Relaxed structures: ZnS0.625Te0.375/In0.375Ga0.625As0.25P0.75 on Ge(110)

Each layer is strained to the substrate's lattice, and an alloy is one quasirandom cell.

Bulk In0.375Ga0.625As0.25P0.75, strained in its (110) plane (4 As, 10 Ga, 6 In and 12 P atoms), relaxed in r2SCAN+rVV10:
32
Lattice="7.9903 0 0 0 11.3 0 0 0 7.9997" pbc="T T T"
In 0.006 0.04 1.034
In 3.989 0.063 1.029
P 2.118 4.133 1.011
P 5.87 4.134 1.009
In 0.006 5.518 1.045
Ga 3.984 5.573 1.031
P 2.012 9.82 1.097
P 5.978 9.817 1.1
P 0.009 1.637 2.983
Ga 5.95 2.839 2.986
Ga 2.036 2.878 3.019
P 3.98 7.003 2.99
Ga 5.911 8.423 2.998
Ga 2.083 8.473 3.024
P 3.98 1.523 3.091
As 0.017 7.126 3.093
P 2.119 9.937 4.902
As 5.876 9.937 4.91
In 0.042 0.093 4.97
Ga 3.953 0.11 4.965
P 2.015 4.233 4.981
As 5.981 4.244 4.981
Ga 0.052 5.569 4.961
Ga 3.95 5.628 4.971
P 3.979 1.476 6.905
As 0.02 6.952 6.913
P 0.01 1.588 7.017
Ga 5.951 2.834 7.004
Ga 2.036 2.874 6.975
P 3.976 6.83 7.015
In 5.913 8.421 7.01
In 2.082 8.476 6.973

A superlattice of the two layers (8 As, 20 Ga, 12 In, 24 P, 20 S, 12 Te and 32 Zn atoms), relaxed in r2SCAN:
128
Lattice="7.9903 0 0 0 11.3 0 0 0 31.948" pbc="T T T"
Zn 4.004 5.386 0.754
S 6.005 4.099 0.931
Zn 0.164 0.221 0.982
Zn 3.83 0.196 1.003
S 2.003 4.107 0.969
S 1.979 10.011 1.019
Zn 0.027 5.474 1.063
Te 6.011 10.014 1.054
Zn 5.995 2.679 2.804
Te 3.964 6.949 2.826
Zn 1.86 8.484 2.807
S 0.049 1.504 2.958
S 3.946 1.496 2.984
Zn 1.993 2.83 2.977
S 0.087 6.923 2.978
Zn 6.187 8.286 2.989
Te 6.035 4.154 4.946
Zn 3.798 5.454 4.919
Zn 0.015 0.326 4.986
Zn 3.985 0.256 4.995
S 1.923 4.12 4.974
Zn 0.161 5.699 5.002
Te 1.962 9.942 4.968
Te 6.038 9.95 4.981
S 0.053 1.495 7.023
S 3.952 1.494 7.019
Zn 1.983 2.841 6.982
S 0.082 6.949 7.025
Te 3.962 6.96 6.996
Zn 6.183 8.311 6.984
Zn 6.014 2.698 7.1
Zn 1.863 8.495 7.135
Zn 0.144 0.143 8.949
Zn 3.84 0.093 8.937
S 6.062 4.131 8.943
Zn 0.028 5.535 8.941
S 1.954 9.971 8.946
S 1.96 4.137 8.956
Zn 4.016 5.29 8.971
Te 6.025 9.94 8.987
Zn 6.014 2.681 10.771
Zn 1.859 8.501 10.766
S 0.054 1.486 10.879
S 3.946 1.494 10.855
Zn 1.977 2.838 10.927
S 0.081 6.947 10.864
Te 3.957 6.96 10.947
Zn 6.183 8.308 10.998
Zn 3.988 0.248 12.861
Zn 0.012 0.336 12.927
S 1.911 4.092 12.948
Te 6.039 4.121 12.928
Zn 0.147 5.678 12.869
Te 1.96 9.949 12.932
Zn 3.801 5.4 12.992
Te 6.038 9.961 12.998
S 0.041 7.006 14.834
S 3.969 1.476 14.878
S 0.016 1.524 14.963
Zn 2.01 2.868 15.013
Te 3.99 6.972 15.04
Zn 6.175 8.433 15.1
Zn 1.857 8.475 15.097
Zn 5.966 2.767 15.153
P 2.093 4.163 16.977
P 5.89 4.162 17.026
In 0.002 5.572 16.979
P 1.976 9.769 17
P 6.009 9.759 16.982
In 0.002 11.299 17.042
In 3.985 11.26 16.961
Ga 3.984 5.52 17.211
P 0.004 1.65 18.932
Ga 5.905 8.472 18.948
P 3.974 1.529 18.98
Ga 2.019 2.904 18.963
Ga 5.955 2.862 18.974
P 3.973 7.049 19.04
As 0.008 7.167 19.037
Ga 2.071 8.518 18.99
In 0.036 0.115 20.932
Ga 3.943 0.155 20.902
P 2.013 4.243 20.941
Ga 0.046 5.576 20.899
P 2.117 9.97 20.872
As 5.865 9.975 20.861
As 5.97 4.254 20.972
Ga 3.942 5.65 20.978
P 3.969 1.504 22.865
Ga 2.022 2.899 22.94
As 0.017 6.962 22.864
In 5.912 8.438 22.942
In 2.072 8.501 22.939
P 0.003 1.608 22.981
Ga 5.946 2.854 22.99
P 3.969 6.857 22.996
In -0.001 0.07 25.004
In 3.984 0.091 25.001
P 2.106 4.154 24.976
P 5.866 4.154 24.991
Ga 3.977 5.589 24.988
In 7.989 5.551 25.03
P 5.975 9.845 25.023
P 2.003 9.849 25.064
P 3.975 7.037 26.906
Ga 5.901 8.463 26.916
P 0 1.646 26.967
Ga 2.023 2.891 26.978
Ga 5.948 2.862 26.97
Ga 2.073 8.499 26.985
P 3.975 1.539 27.084
As 0.003 7.155 27.096
As 5.869 9.968 28.829
P 2.011 4.271 28.916
Ga 3.938 5.673 28.866
P 2.116 9.964 28.872
In 0.038 0.108 28.966
Ga 3.943 0.153 28.998
As 5.978 4.277 28.956
Ga 0.057 5.614 28.998
In 5.937 8.315 30.805
Ga 5.986 2.776 30.909
Ga 2.004 2.865 30.855
P 3.946 6.831 30.888
In 2.049 8.475 30.906
P 3.953 1.492 30.98
P 0.04 1.568 31.035
As 0.041 6.874 31.062
